Relaxed surfaces of Mg3MoN4 (C2)

Miller indices refer to the conventional cell with roughly a = 10.2 Å, b = 3.1 Å, c = 5.3 Å, beta = 102.0°. A slab's termination, or an adsorbate's site, needn't be the most stable one. Unless it was free, the lattice is the bulk crystal's, which may come from another functional.

A (31-1) slab (15 Mg, 5 Mo and 20 N atoms), relaxed in r2SCAN with the first 8 atoms held:
40
Lattice="6.1218 0 0 2.8178 6.0905 0 0 0 23.7293" pbc="T T F"
N 3.063 0.001 11.695
N 0.129 0.097 11.804
Mg 4.524 1.542 11.826
N 2.845 2.941 11.782
N 6.094 2.978 11.809
Mg 4.37 4.534 11.769
Mg 7.547 4.592 11.813
Mo 1.312 1.688 12.035
Mg 1.308 1.512 7.342
N 6.106 3.226 7.311
N 8.718 5.999 7.295
N 2.865 3.121 7.399
Mg 4.461 4.583 7.439
Mg 4.492 1.549 7.462
N 2.94 0.111 7.649
Mo 7.678 4.391 7.641
Mo 2.812 0.194 9.533
N 7.531 4.513 9.511
Mg 6.027 0.045 9.633
N 4.448 1.47 9.628
Mg 5.955 3.043 9.557
N 1.475 1.496 9.721
Mg 3.04 3.065 9.664
N 4.52 4.654 9.651
Mg 3.106 0.001 13.825
N 1.438 1.598 14.032
Mg 3.007 3.051 13.981
Mg 8.842 6.086 13.952
N 4.624 1.656 14.107
N 7.344 4.488 14.072
N 4.445 4.562 14.211
Mo 6.104 2.995 14.354
Mo 4.191 4.797 16.097
N 6.173 2.921 16.174
N 2.873 6.051 16.24
Mg 1.675 1.546 16.318
Mg 4.544 1.479 16.263
Mg 7.433 4.599 16.3
N 3.203 3.181 16.475
N 5.755 5.9 16.5

A (101) slab (15 Mg, 5 Mo and 20 N atoms), relaxed in r2SCAN:
40
Lattice="3.1276 0 0 0 12.4064 0 0 0 23.3438" pbc="T T F"
Mg 3.096 0.282 7.343
N 1.534 1.574 7.345
Mg 3.115 3.005 7.331
N 1.267 7.85 7.298
N 1.569 10.616 7.322
Mg 3.044 6.16 7.402
N 1.482 4.721 7.595
Mo 0.217 9.354 7.588
Mg 1.561 1.556 9.432
N 0.028 9.344 9.407
N 3.046 3.27 9.54
Mo 1.831 4.67 9.496
N 2.966 6.205 9.538
Mg 1.613 11.021 9.542
N 0.012 0.029 9.709
Mg 1.451 7.703 9.672
N 1.51 4.677 11.546
Mo 0.36 0.052 11.672
N 1.518 1.533 11.664
Mg 3.097 3.197 11.667
Mg 3.09 6.255 11.672
Mg 3.097 9.313 11.677
N 1.518 10.978 11.68
N 1.51 7.833 11.798
N 0.012 0.075 13.634
Mg 1.451 4.808 13.672
Mg 1.613 1.49 13.802
N 2.966 6.306 13.805
Mo 1.831 7.841 13.847
N 3.046 9.241 13.804
N 0.028 3.167 13.937
Mg 1.561 10.955 13.912
N 1.482 7.79 15.749
Mo 0.217 3.157 15.756
Mg 3.044 6.35 15.942
N 1.569 1.895 16.022
N 1.267 4.66 16.045
Mg 3.115 9.506 16.013
N 1.534 10.936 15.998
Mg 3.096 12.229 16

A (11-1) slab (12 Mg, 4 Mo and 16 N atoms), relaxed in r2SCAN with the first 13 atoms held:
32
Lattice="5.3336 0 0 1.9583 5.8001 0 0 0 25.0572" pbc="T T F"
Mg 0.917 1.377 10.595
Mo 1.983 4.407 10.846
N 2.665 2.558 11.165
N 3.605 5.274 11.205
Mg 3.541 0.654 11.847
Mg 4.514 3.433 11.912
N 6.375 4.564 12.459
N 5.392 1.53 12.599
Mg 1.834 2.754 13.249
Mo 2.9 5.784 13.5
N 3.582 3.935 13.819
N 2.564 0.85 13.859
Mg 4.458 2.03 14.501
N 5.835 4.232 7.201
Mg 2.055 5.666 7.885
N 1.656 1.16 8.265
Mo 1.269 3.059 8.292
N 2.858 3.919 8.713
Mg 4.643 5.047 8.943
Mg 3.685 2.11 9.38
N 4.475 0.186 9.865
N 5.509 3.211 9.874
Mg 5.432 4.823 14.576
N 5.338 0.13 15.179
N 6.262 2.949 15.307
Mg 2.756 4.066 15.758
Mo 1.729 1.345 16.338
N 3.372 2.264 16.56
N 4.518 5.27 16.563
Mg 4.309 0.519 17.043
Mg 5.075 3.315 17.046
N 0.667 1.533 17.744

A (110) slab (24 Mg, 8 Mo and 32 N atoms), relaxed in r2SCAN with the first 24 atoms held:
64
Lattice="6.7107 0 0 0.1121 8.1999 0 0 0 26.5176" pbc="T T F"
Mo 3.17 0.528 11.347
Mo 6.582 4.628 11.347
N 5.111 0.062 11.37
N 1.812 4.162 11.37
Mg 3.899 3.568 11.76
Mg 0.599 7.668 11.76
N 5.973 3.024 12.101
N 2.674 7.124 12.101
Mg 1.225 2.34 12.557
Mg 4.636 6.44 12.557
N 3.237 1.697 12.811
N 6.649 5.797 12.811
Mg 5.286 1.132 13.259
Mg 1.986 5.232 13.259
N 0.66 0.536 13.654
N 4.072 4.636 13.654
Mo 5.853 4.042 14.332
Mo 2.553 8.142 14.332
N 1.083 3.576 14.355
N 4.494 7.676 14.355
Mg 3.17 2.981 14.744
Mg 6.581 7.081 14.744
N 5.244 2.438 15.086
N 1.945 6.538 15.086
N 0.166 4.471 6.725
Mg 0.324 2.385 7.092
N 2.21 1.554 7.626
N 5.645 1.043 7.966
Mo 0.844 4.909 8.283
Mo 3.807 1.051 8.418
N 2.642 4.584 8.471
Mg 1.207 0.033 8.76
Mg 4.601 4.032 8.886
N 3.439 7.67 9.245
N 6.671 3.561 9.326
N 0.57 6.482 9.512
Mg 1.957 2.855 9.671
Mg 5.34 7.006 9.674
N 3.923 2.254 9.922
Mg 5.984 1.767 10.24
Mg 2.686 5.862 10.198
N 1.35 1.091 10.678
N 4.795 5.231 10.661
Mg 0.504 1.75 15.508
Mg 3.912 5.896 15.466
N 2.507 1.134 15.814
N 5.922 5.229 15.795
Mg 1.264 4.691 16.239
Mg 4.555 0.568 16.257
N 3.32 4.072 16.67
N 6.721 8.154 16.679
Mo 5.035 3.516 17.325
N 3.781 7.127 17.3
N 0.468 3.064 17.467
Mo 1.923 7.639 17.451
Mg 2.482 2.275 17.619
Mg 5.852 6.489 17.55
N 4.587 1.927 18.026
N 1.31 5.958 18.188
Mg 6.533 1.277 18.265
Mg 3.308 5.461 18.347
N 1.737 0.65 18.734
N 5.171 4.787 18.73
Mg 0.385 4.416 18.977
